Relaxed structures from a DFT study of the etch step *IrF3 + *F → IrF4(g) (the Ir is an adatom, and takes F from the terrace) on Ir(111) with 8.8 F per nm² on its terrace

They can include metastable forms and reference structures, such as a clean host or a free molecule. Learned potentials proposed many of the starting structures, and made any amorphous part.

A slab (F12Ir65), relaxed in r2SCAN+rVV10 with the first 32 atoms held:
77
Lattice="10.8437 0 0 -5.4218 9.3909 0 0 0 22.5" pbc="T T F"
Ir 0 1.565 6
Ir 2.711 1.565 6
Ir 5.422 1.565 6
Ir 8.133 1.565 6
Ir -1.355 3.913 6
Ir 1.355 3.913 6
Ir 4.066 3.913 6
Ir 6.777 3.913 6
Ir -2.711 6.261 6
Ir 0 6.261 6
Ir 2.711 6.261 6
Ir 5.422 6.261 6
Ir -4.066 8.608 6
Ir -1.355 8.608 6
Ir 1.355 8.608 6
Ir 4.066 8.608 6
Ir 1.355 0.783 8.213
Ir 4.066 0.783 8.213
Ir 6.777 0.783 8.213
Ir 9.488 0.783 8.213
Ir 0 3.13 8.213
Ir 2.711 3.13 8.213
Ir 5.422 3.13 8.213
Ir 8.133 3.13 8.213
Ir -1.356 5.478 8.213
Ir 1.355 5.478 8.213
Ir 4.066 5.478 8.213
Ir 6.777 5.478 8.213
Ir -2.711 7.826 8.213
Ir 0 7.826 8.213
Ir 2.711 7.826 8.213
Ir 5.422 7.826 8.213
Ir 1.374 2.345 10.398
Ir 6.768 2.374 10.381
Ir 9.468 2.352 10.421
Ir -0.008 4.688 10.423
Ir 2.715 4.698 10.372
Ir 4.082 7.038 10.429
Ir 1.358 7.062 10.432
Ir -0.025 9.383 10.383
Ir 2.73 9.387 10.376
Ir 5.43 9.375 10.426
Ir 4.07 2.345 10.456
Ir -2.714 4.709 10.455
Ir 5.422 4.708 10.451
Ir -4.067 7.043 10.464
Ir -1.369 7.038 10.45
Ir -2.721 9.389 10.453
Ir 0 1.593 12.541
Ir 5.424 1.563 12.541
Ir 8.152 1.565 12.538
Ir 1.359 8.61 12.538
Ir 2.697 1.585 12.596
Ir -1.347 3.888 12.599
Ir 1.318 3.905 12.609
Ir 4.074 3.899 12.59
Ir 6.769 3.888 12.587
Ir -2.704 6.259 12.603
Ir 0.001 6.269 12.584
Ir 2.68 6.302 12.617
Ir 5.401 6.26 12.6
Ir -4.082 8.631 12.601
Ir -1.338 8.619 12.586
Ir 4.045 8.618 12.586
F 6.746 0.777 14.165
F 2.674 1.629 14.504
F -1.311 3.818 14.509
F 6.727 3.772 14.485
F -2.677 6.258 14.485
F 5.364 6.265 14.492
F -1.216 8.646 14.482
F -4.104 8.654 14.487
F 3.933 8.702 14.496
Ir 2.068 5.076 14.648
F 0.336 6.097 14.647
F 3.788 4.08 14.651
F 1.974 5.141 16.499

A slab (F12Ir65), relaxed in r2SCAN+rVV10 with the first 32 atoms held:
77
Lattice="10.8437 0 0 -5.4218 9.3909 0 0 0 22.5" pbc="T T F"
Ir 0 1.565 6
Ir 2.711 1.565 6
Ir 5.422 1.565 6
Ir 8.133 1.565 6
Ir -1.355 3.913 6
Ir 1.355 3.913 6
Ir 4.066 3.913 6
Ir 6.777 3.913 6
Ir -2.711 6.261 6
Ir 0 6.261 6
Ir 2.711 6.261 6
Ir 5.422 6.261 6
Ir -4.066 8.608 6
Ir -1.355 8.608 6
Ir 1.355 8.608 6
Ir 4.066 8.608 6
Ir 1.355 0.783 8.213
Ir 4.066 0.783 8.213
Ir 6.777 0.783 8.213
Ir 9.488 0.783 8.213
Ir 0 3.13 8.213
Ir 2.711 3.13 8.213
Ir 5.422 3.13 8.213
Ir 8.133 3.13 8.213
Ir -1.356 5.478 8.213
Ir 1.355 5.478 8.213
Ir 4.066 5.478 8.213
Ir 6.777 5.478 8.213
Ir -2.711 7.826 8.213
Ir 0 7.826 8.213
Ir 2.711 7.826 8.213
Ir 5.422 7.826 8.213
Ir 8.148 0 10.379
Ir 1.36 2.332 10.429
Ir 6.776 2.364 10.383
Ir -0.01 4.685 10.43
Ir 2.709 4.691 10.368
Ir 5.422 4.692 10.414
Ir -1.365 7.039 10.449
Ir 4.073 7.049 10.392
Ir -4.055 7.056 10.429
Ir 1.354 7.061 10.43
Ir -0.025 9.382 10.385
Ir 0.005 0.001 10.456
Ir 2.702 0.002 10.459
Ir 4.063 2.339 10.455
Ir 9.482 2.345 10.456
Ir -2.712 4.704 10.451
Ir 5.421 1.569 12.545
Ir 8.123 1.559 12.542
Ir 5.392 6.254 12.541
Ir 1.359 8.604 12.538
Ir -0.001 1.584 12.596
Ir 2.719 1.586 12.599
Ir -1.36 3.907 12.597
Ir 1.335 3.928 12.611
Ir 4.083 3.924 12.585
Ir 6.752 3.908 12.584
Ir -2.727 6.26 12.597
Ir 0.002 6.273 12.585
Ir 2.708 6.293 12.628
Ir -4.083 8.596 12.601
Ir -1.337 8.614 12.591
Ir 4.042 8.582 12.588
F 6.783 0.82 14.176
F -0.024 1.58 14.488
F 2.741 1.623 14.496
F 6.686 3.82 14.49
F -1.361 3.902 14.494
F -2.729 6.258 14.487
F -4.101 8.572 14.486
F -1.214 8.635 14.487
F 3.917 8.603 14.499
F 3.787 4.131 14.667
Ir 2.043 5.09 14.661
F 0.309 6.101 14.651
F 1.967 5.134 16.514

A slab (F12Ir65), relaxed in r2SCAN+rVV10 with the first 32 atoms held:
77
Lattice="10.8437 0 0 -5.4218 9.3909 0 0 0 22.5" pbc="T T F"
Ir 0 1.565 6
Ir 2.711 1.565 6
Ir 5.422 1.565 6
Ir 8.133 1.565 6
Ir -1.355 3.913 6
Ir 1.355 3.913 6
Ir 4.066 3.913 6
Ir 6.777 3.913 6
Ir -2.711 6.261 6
Ir 0 6.261 6
Ir 2.711 6.261 6
Ir 5.422 6.261 6
Ir -4.066 8.608 6
Ir -1.355 8.608 6
Ir 1.355 8.608 6
Ir 4.066 8.608 6
Ir 1.355 0.783 8.213
Ir 4.066 0.783 8.213
Ir 6.777 0.783 8.213
Ir 9.488 0.783 8.213
Ir 0 3.13 8.213
Ir 2.711 3.13 8.213
Ir 5.422 3.13 8.213
Ir 8.133 3.13 8.213
Ir -1.356 5.478 8.213
Ir 1.355 5.478 8.213
Ir 4.066 5.478 8.213
Ir 6.777 5.478 8.213
Ir -2.711 7.826 8.213
Ir 0 7.826 8.213
Ir 2.711 7.826 8.213
Ir 5.422 7.826 8.213
Ir -1.367 2.37 10.39
Ir 1.355 2.352 10.377
Ir -0.01 4.702 10.425
Ir 2.718 4.704 10.372
Ir -1.362 7.043 10.449
Ir 1.352 7.051 10.427
Ir 4.079 7.059 10.435
Ir -2.689 9.381 10.384
Ir 2.685 9.389 10.381
Ir 5.42 9.388 10.364
Ir 5.418 0.005 10.451
Ir 4.057 2.35 10.457
Ir 6.773 2.357 10.463
Ir 5.423 4.708 10.461
Ir 8.121 4.708 10.458
Ir -4.072 7.056 10.466
Ir 0.009 1.61 12.49
Ir 8.142 1.547 12.556
Ir 2.69 1.565 12.567
Ir 5.41 1.577 12.6
Ir -1.351 3.893 12.593
Ir 1.335 3.897 12.623
Ir 4.053 3.904 12.59
Ir 6.772 3.912 12.604
Ir -2.72 6.273 12.602
Ir -0.007 6.259 12.583
Ir 2.699 6.289 12.621
Ir 5.398 6.296 12.605
Ir -4.073 8.649 12.566
Ir -1.364 8.614 12.581
Ir 1.366 8.611 12.584
Ir 4.052 8.614 12.555
F 1.703 0.561 14.241
F 9.207 0.601 14.211
F 5.36 1.6 14.494
F -1.298 3.779 14.5
F 6.749 3.905 14.493
F -2.7 6.282 14.49
F 5.337 6.354 14.511
F -1.376 8.606 14.473
F 1.426 8.603 14.489
F 0.284 6.097 14.641
F 3.735 4.077 14.66
Ir 2.018 5.093 14.659
F 1.967 5.129 16.515

A slab (F12Ir65, net moment 0.8 μB), relaxed in r2SCAN+rVV10 with the first 32 atoms held:
77
Lattice="10.8437 0 0 -5.4218 9.3909 0 0 0 22.5" pbc="T T F"
Ir 0 1.565 6
Ir 2.711 1.565 6
Ir 5.422 1.565 6
Ir 8.133 1.565 6
Ir -1.355 3.913 6
Ir 1.355 3.913 6
Ir 4.066 3.913 6
Ir 6.777 3.913 6
Ir -2.711 6.261 6
Ir 0 6.261 6
Ir 2.711 6.261 6
Ir 5.422 6.261 6
Ir -4.066 8.608 6
Ir -1.355 8.608 6
Ir 1.355 8.608 6
Ir 4.066 8.608 6
Ir 1.355 0.783 8.213
Ir 4.066 0.783 8.213
Ir 6.777 0.783 8.213
Ir 9.488 0.783 8.213
Ir 0 3.13 8.213
Ir 2.711 3.13 8.213
Ir 5.422 3.13 8.213
Ir 8.133 3.13 8.213
Ir -1.356 5.478 8.213
Ir 1.355 5.478 8.213
Ir 4.066 5.478 8.213
Ir 6.777 5.478 8.213
Ir -2.711 7.826 8.213
Ir 0 7.826 8.213
Ir 2.711 7.826 8.213
Ir 5.422 7.826 8.213
Ir 1.373 2.342 10.395
Ir 6.767 2.374 10.381
Ir 9.468 2.352 10.42
Ir -0.009 4.688 10.422
Ir 2.714 4.698 10.372
Ir 4.084 7.039 10.426
Ir 1.357 7.063 10.429
Ir -0.026 9.383 10.384
Ir 2.729 9.387 10.375
Ir 5.429 9.375 10.426
Ir 4.069 2.344 10.456
Ir -2.714 4.709 10.456
Ir 5.423 4.708 10.45
Ir -4.067 7.043 10.464
Ir -1.37 7.038 10.451
Ir -2.721 9.389 10.453
Ir -0.001 1.593 12.54
Ir 5.423 1.563 12.543
Ir 8.152 1.565 12.537
Ir 1.359 8.61 12.537
Ir 2.696 1.585 12.596
Ir -1.347 3.887 12.6
Ir 1.323 3.906 12.609
Ir 4.071 3.902 12.588
Ir 6.769 3.889 12.587
Ir -2.704 6.259 12.604
Ir 0.001 6.269 12.585
Ir 2.682 6.297 12.616
Ir 5.401 6.261 12.599
Ir -4.083 8.631 12.602
Ir -1.338 8.619 12.586
Ir 4.044 8.617 12.585
F 6.743 0.779 14.166
F 2.675 1.631 14.504
F -1.307 3.816 14.51
F 6.72 3.776 14.485
F -2.678 6.257 14.486
F 5.36 6.263 14.491
F -1.217 8.645 14.483
F -4.104 8.654 14.488
F 3.929 8.701 14.495
F 3.774 4.085 14.654
Ir 2.056 5.082 14.655
F 0.33 6.099 14.658
F 1.997 5.13 16.507

A slab (F8Ir64), relaxed in r2SCAN+rVV10 with the first 32 atoms held:
72
Lattice="10.8437 0 0 -5.4218 9.3909 0 0 0 22.5" pbc="T T F"
Ir 0 1.565 6
Ir 2.711 1.565 6
Ir 5.422 1.565 6
Ir 8.133 1.565 6
Ir -1.355 3.913 6
Ir 1.355 3.913 6
Ir 4.066 3.913 6
Ir 6.777 3.913 6
Ir -2.711 6.261 6
Ir 0 6.261 6
Ir 2.711 6.261 6
Ir 5.422 6.261 6
Ir -4.066 8.608 6
Ir -1.355 8.608 6
Ir 1.355 8.608 6
Ir 4.066 8.608 6
Ir 1.355 0.783 8.213
Ir 4.066 0.783 8.213
Ir 6.777 0.783 8.213
Ir 9.488 0.783 8.213
Ir 0 3.13 8.213
Ir 2.711 3.13 8.213
Ir 5.422 3.13 8.213
Ir 8.133 3.13 8.213
Ir -1.356 5.478 8.213
Ir 1.355 5.478 8.213
Ir 4.066 5.478 8.213
Ir 6.777 5.478 8.213
Ir -2.711 7.826 8.213
Ir 0 7.826 8.213
Ir 2.711 7.826 8.213
Ir 5.422 7.826 8.213
Ir 8.139 0.006 10.362
Ir 1.367 2.333 10.404
Ir 4.072 2.322 10.441
Ir 9.462 2.348 10.438
Ir 6.766 2.376 10.393
Ir -0.026 4.68 10.391
Ir 2.712 4.686 10.365
Ir 5.438 4.71 10.428
Ir -1.385 7.048 10.437
Ir 4.088 7.029 10.396
Ir 1.348 7.053 10.374
Ir -5.403 9.38 10.403
Ir -0.024 9.384 10.397
Ir -2.712 4.708 10.464
Ir -4.065 7.045 10.473
Ir -2.714 9.385 10.471
Ir -0.021 1.564 12.548
Ir 1.368 3.932 12.545
Ir 4.025 3.928 12.548
Ir 0.051 6.248 12.547
Ir 2.689 6.244 12.548
Ir 1.385 8.542 12.527
Ir 4.036 8.614 12.544
Ir 8.132 1.543 12.568
Ir 2.702 1.602 12.609
Ir 5.436 1.58 12.559
Ir -1.314 3.899 12.605
Ir 6.76 3.908 12.588
Ir -2.688 6.263 12.61
Ir 5.37 6.265 12.604
Ir -4.1 8.631 12.614
Ir -1.312 8.608 12.601
F 6.763 1.141 14.214
F 2.713 1.674 14.521
F -1.265 3.851 14.519
F 6.725 3.862 14.486
F -2.673 6.27 14.495
F 5.295 6.267 14.509
F -1.205 8.634 14.501
F -4.152 8.667 14.509

A slab (F8Ir64), relaxed in r2SCAN+rVV10 with the first 32 atoms held:
72
Lattice="10.8437 0 0 -5.4218 9.3909 0 0 0 22.5" pbc="T T F"
Ir 0 1.565 6
Ir 2.711 1.565 6
Ir 5.422 1.565 6
Ir 8.133 1.565 6
Ir -1.355 3.913 6
Ir 1.355 3.913 6
Ir 4.066 3.913 6
Ir 6.777 3.913 6
Ir -2.711 6.261 6
Ir 0 6.261 6
Ir 2.711 6.261 6
Ir 5.422 6.261 6
Ir -4.066 8.608 6
Ir -1.355 8.608 6
Ir 1.355 8.608 6
Ir 4.066 8.608 6
Ir 1.355 0.783 8.213
Ir 4.066 0.783 8.213
Ir 6.777 0.783 8.213
Ir 9.488 0.783 8.213
Ir 0 3.13 8.213
Ir 2.711 3.13 8.213
Ir 5.422 3.13 8.213
Ir 8.133 3.13 8.213
Ir -1.356 5.478 8.213
Ir 1.355 5.478 8.213
Ir 4.066 5.478 8.213
Ir 6.777 5.478 8.213
Ir -2.711 7.826 8.213
Ir 0 7.826 8.213
Ir 2.711 7.826 8.213
Ir 5.422 7.826 8.213
Ir 0.012 0.004 10.392
Ir 8.127 0.013 10.395
Ir 6.786 2.341 10.397
Ir 1.351 2.372 10.4
Ir 4.06 2.364 10.394
Ir 9.473 2.361 10.428
Ir -2.697 4.696 10.397
Ir 5.408 4.688 10.393
Ir 1.352 7.021 10.432
Ir 4.042 7.035 10.398
Ir -4.068 7.052 10.395
Ir -1.338 7.051 10.434
Ir -2.712 9.379 10.423
Ir -0.019 9.387 10.396
Ir -0.003 4.697 10.464
Ir 2.704 4.698 10.464
Ir 0.007 1.535 12.545
Ir 2.711 1.561 12.544
Ir 5.424 1.57 12.542
Ir 6.765 3.926 12.545
Ir -2.75 6.249 12.55
Ir 5.438 6.262 12.545
Ir 1.363 8.634 12.545
Ir 4.076 8.617 12.54
Ir 8.119 1.55 12.603
Ir -1.386 3.908 12.602
Ir 1.356 3.877 12.605
Ir 4.096 3.897 12.605
Ir -0.007 6.278 12.601
Ir 2.737 6.293 12.602
Ir -4.084 8.601 12.605
Ir -1.352 8.628 12.599
F 8.085 1.49 14.524
F 1.353 3.804 14.5
F -1.448 3.93 14.503
F 4.166 3.855 14.519
F -0.013 6.296 14.493
F 2.778 6.352 14.505
F -4.143 8.594 14.529
F -1.32 8.703 14.509

A slab (F8Ir64), relaxed in r2SCAN+rVV10 with the first 32 atoms held:
72
Lattice="10.8437 0 0 -5.4218 9.3909 0 0 0 22.5" pbc="T T F"
Ir 0 1.565 6
Ir 2.711 1.565 6
Ir 5.422 1.565 6
Ir 8.133 1.565 6
Ir -1.355 3.913 6
Ir 1.355 3.913 6
Ir 4.066 3.913 6
Ir 6.777 3.913 6
Ir -2.711 6.261 6
Ir 0 6.261 6
Ir 2.711 6.261 6
Ir 5.422 6.261 6
Ir -4.066 8.608 6
Ir -1.355 8.608 6
Ir 1.355 8.608 6
Ir 4.066 8.608 6
Ir 1.355 0.783 8.213
Ir 4.066 0.783 8.213
Ir 6.777 0.783 8.213
Ir 9.488 0.783 8.213
Ir 0 3.13 8.213
Ir 2.711 3.13 8.213
Ir 5.422 3.13 8.213
Ir 8.133 3.13 8.213
Ir -1.356 5.478 8.213
Ir 1.355 5.478 8.213
Ir 4.066 5.478 8.213
Ir 6.777 5.478 8.213
Ir -2.711 7.826 8.213
Ir 0 7.826 8.213
Ir 2.711 7.826 8.213
Ir 5.422 7.826 8.213
Ir 0.017 0.008 10.422
Ir 2.698 0.007 10.398
Ir 5.412 0.017 10.394
Ir 8.128 0.031 10.409
Ir -1.339 2.341 10.39
Ir 6.762 2.342 10.395
Ir 1.343 2.367 10.436
Ir 4.066 2.359 10.43
Ir -2.712 4.696 10.366
Ir 5.411 4.686 10.412
Ir -1.34 7.039 10.396
Ir 1.347 7.027 10.431
Ir 4.038 7.041 10.398
Ir -4.077 7.062 10.391
Ir -0.012 4.695 10.475
Ir 2.697 4.695 10.462
Ir 6.762 3.962 12.533
Ir -2.725 6.263 12.543
Ir 5.433 6.28 12.545
Ir -1.358 8.612 12.545
Ir 1.358 8.63 12.549
Ir 4.049 8.602 12.545
Ir 0.001 1.544 12.59
Ir 2.725 1.538 12.554
Ir 5.429 1.55 12.605
Ir 8.138 1.54 12.569
Ir -1.391 3.907 12.567
Ir 1.35 3.904 12.609
Ir 4.084 3.916 12.601
Ir -0.034 6.288 12.605
Ir 2.724 6.294 12.6
Ir -4.053 8.588 12.604
F 8.413 2.983 14.217
F -0.061 1.545 14.496
F 5.522 1.547 14.523
F 1.341 3.891 14.499
F 4.145 3.937 14.504
F -0.1 6.328 14.517
F 2.759 6.361 14.507
F -4.003 8.546 14.528

A slab (F12Ir65), relaxed in r2SCAN+rVV10 with the first 32 atoms held:
77
Lattice="10.8437 0 0 -5.4218 9.3909 0 0 0 22.5" pbc="T T F"
Ir 0 1.565 6
Ir 2.711 1.565 6
Ir 5.422 1.565 6
Ir 8.133 1.565 6
Ir -1.355 3.913 6
Ir 1.355 3.913 6
Ir 4.066 3.913 6
Ir 6.777 3.913 6
Ir -2.711 6.261 6
Ir 0 6.261 6
Ir 2.711 6.261 6
Ir 5.422 6.261 6
Ir -4.066 8.608 6
Ir -1.355 8.608 6
Ir 1.355 8.608 6
Ir 4.066 8.608 6
Ir 1.355 0.783 8.213
Ir 4.066 0.783 8.213
Ir 6.777 0.783 8.213
Ir 9.488 0.783 8.213
Ir 0 3.13 8.213
Ir 2.711 3.13 8.213
Ir 5.422 3.13 8.213
Ir 8.133 3.13 8.213
Ir -1.356 5.478 8.213
Ir 1.355 5.478 8.213
Ir 4.066 5.478 8.213
Ir 6.777 5.478 8.213
Ir -2.711 7.826 8.213
Ir 0 7.826 8.213
Ir 2.711 7.826 8.213
Ir 5.422 7.826 8.213
Ir 6.779 2.349 10.364
Ir -1.329 2.365 10.422
Ir 4.049 2.364 10.372
Ir -2.687 4.714 10.422
Ir 2.701 4.725 10.407
Ir 5.422 4.716 10.381
Ir 6.776 7.043 10.447
Ir 4.063 7.059 10.444
Ir -2.731 9.383 10.385
Ir 0.006 9.381 10.389
Ir 2.718 9.376 10.422
Ir 10.833 0.006 10.452
Ir 1.363 2.348 10.455
Ir 0.004 4.708 10.465
Ir 1.344 7.05 10.452
Ir -1.356 7.057 10.468
Ir 5.461 1.62 12.517
Ir 8.101 1.597 12.538
Ir 4.098 3.891 12.541
Ir 6.773 3.882 12.539
Ir 0.002 1.58 12.595
Ir 2.739 1.553 12.557
Ir -1.374 3.9 12.599
Ir 1.377 3.895 12.605
Ir 5.444 6.231 12.592
Ir -2.723 6.252 12.595
Ir -0.014 6.277 12.603
Ir -4.066 8.605 12.581
Ir -1.366 8.65 12.561
Ir 4.056 8.632 12.591
Ir 1.338 8.659 12.582
Ir 2.708 6.254 12.652
F 3.702 0.563 14.228
F 0.05 1.602 14.491
F -1.398 3.872 14.5
F -2.769 6.239 14.491
F -0.043 6.28 14.496
F -4.049 8.598 14.475
F 4.057 8.638 14.485
F 1.242 8.79 14.488
F 1.789 3.893 14.693
F 5.259 5.902 14.688
F 2.532 6.527 14.705
Ir 3.56 4.841 14.796
F 4.471 3.364 15.519

A slab (F12Ir65), relaxed in r2SCAN+rVV10 with the first 32 atoms held:
77
Lattice="10.8437 0 0 -5.4218 9.3909 0 0 0 22.5" pbc="T T F"
Ir 0 1.565 6
Ir 2.711 1.565 6
Ir 5.422 1.565 6
Ir 8.133 1.565 6
Ir -1.355 3.913 6
Ir 1.355 3.913 6
Ir 4.066 3.913 6
Ir 6.777 3.913 6
Ir -2.711 6.261 6
Ir 0 6.261 6
Ir 2.711 6.261 6
Ir 5.422 6.261 6
Ir -4.066 8.608 6
Ir -1.355 8.608 6
Ir 1.355 8.608 6
Ir 4.066 8.608 6
Ir 1.355 0.783 8.213
Ir 4.066 0.783 8.213
Ir 6.777 0.783 8.213
Ir 9.488 0.783 8.213
Ir 0 3.13 8.213
Ir 2.711 3.13 8.213
Ir 5.422 3.13 8.213
Ir 8.133 3.13 8.213
Ir -1.356 5.478 8.213
Ir 1.355 5.478 8.213
Ir 4.066 5.478 8.213
Ir 6.777 5.478 8.213
Ir -2.711 7.826 8.213
Ir 0 7.826 8.213
Ir 2.711 7.826 8.213
Ir 5.422 7.826 8.213
Ir 6.79 2.336 10.399
Ir 4.056 2.363 10.374
Ir -2.687 4.695 10.393
Ir 2.698 4.727 10.404
Ir 5.424 4.709 10.379
Ir 6.759 7.05 10.414
Ir -1.342 7.069 10.43
Ir 1.35 7.052 10.449
Ir 4.055 7.063 10.444
Ir -2.733 9.386 10.381
Ir 0.014 9.387 10.388
Ir 8.139 0.003 10.458
Ir 10.83 0.008 10.458
Ir 1.355 2.347 10.456
Ir -1.345 2.352 10.455
Ir 0.001 4.703 10.459
Ir 5.431 1.622 12.518
Ir 4.095 3.899 12.542
Ir 6.773 3.928 12.535
Ir -2.73 6.255 12.539
Ir 0.02 1.577 12.602
Ir 2.733 1.553 12.551
Ir 8.108 1.595 12.595
Ir -1.376 3.935 12.6
Ir 1.374 3.898 12.601
Ir 5.461 6.236 12.598
Ir -0.039 6.279 12.595
Ir -4.054 8.586 12.584
Ir -1.383 8.62 12.555
Ir 1.321 8.641 12.583
Ir 4.069 8.612 12.599
Ir 2.702 6.251 12.652
F 3.754 0.6 14.213
F 0.073 1.599 14.492
F 8.043 1.633 14.489
F -1.409 3.965 14.5
F -0.122 6.31 14.496
F -3.99 8.52 14.49
F 4.08 8.596 14.487
F 1.187 8.737 14.476
F 1.785 3.9 14.689
F 5.257 5.907 14.708
F 2.496 6.512 14.702
Ir 3.557 4.846 14.797
F 4.487 3.384 15.521

A slab (F12Ir65), relaxed in r2SCAN+rVV10 with the first 32 atoms held:
77
Lattice="10.8437 0 0 -5.4218 9.3909 0 0 0 22.5" pbc="T T F"
Ir 0 1.565 6
Ir 2.711 1.565 6
Ir 5.422 1.565 6
Ir 8.133 1.565 6
Ir -1.355 3.913 6
Ir 1.355 3.913 6
Ir 4.066 3.913 6
Ir 6.777 3.913 6
Ir -2.711 6.261 6
Ir 0 6.261 6
Ir 2.711 6.261 6
Ir 5.422 6.261 6
Ir -4.066 8.608 6
Ir -1.355 8.608 6
Ir 1.355 8.608 6
Ir 4.066 8.608 6
Ir 1.355 0.783 8.213
Ir 4.066 0.783 8.213
Ir 6.777 0.783 8.213
Ir 9.488 0.783 8.213
Ir 0 3.13 8.213
Ir 2.711 3.13 8.213
Ir 5.422 3.13 8.213
Ir 8.133 3.13 8.213
Ir -1.356 5.478 8.213
Ir 1.355 5.478 8.213
Ir 4.066 5.478 8.213
Ir 6.777 5.478 8.213
Ir -2.711 7.826 8.213
Ir 0 7.826 8.213
Ir 2.711 7.826 8.213
Ir 5.422 7.826 8.213
Ir 6.791 2.34 10.404
Ir 4.058 2.362 10.373
Ir -2.686 4.711 10.423
Ir 0.005 4.687 10.426
Ir 2.702 4.724 10.396
Ir 5.429 4.713 10.384
Ir 6.77 7.044 10.447
Ir -1.372 7.068 10.431
Ir 1.361 7.06 10.409
Ir 4.06 7.063 10.445
Ir -2.737 9.388 10.381
Ir 0.008 9.383 10.385
Ir 8.143 0.009 10.459
Ir 10.831 0.003 10.459
Ir 1.358 2.34 10.451
Ir -1.348 2.352 10.455
Ir 2.736 1.557 12.549
Ir 5.433 1.615 12.519
Ir 4.088 3.899 12.54
Ir 6.764 3.909 12.539
Ir -0.005 6.278 12.542
Ir 0.019 1.579 12.601
Ir 8.112 1.593 12.596
Ir -1.345 3.94 12.597
Ir 1.366 3.911 12.597
Ir 2.687 6.248 12.645
Ir 5.443 6.237 12.594
Ir -2.701 6.257 12.597
Ir -4.055 8.606 12.585
Ir -1.356 8.618 12.556
Ir 1.321 8.621 12.58
Ir 4.063 8.609 12.602
F 3.794 0.619 14.207
F 0.067 1.602 14.491
F 8.047 1.644 14.491
F -1.284 3.98 14.497
F -2.701 6.269 14.503
F -4.015 8.616 14.48
F 4.063 8.572 14.491
F 1.166 8.711 14.484
F 1.791 3.889 14.699
F 5.235 5.941 14.685
F 2.373 6.464 14.728
Ir 3.541 4.867 14.791
F 4.555 3.446 15.49
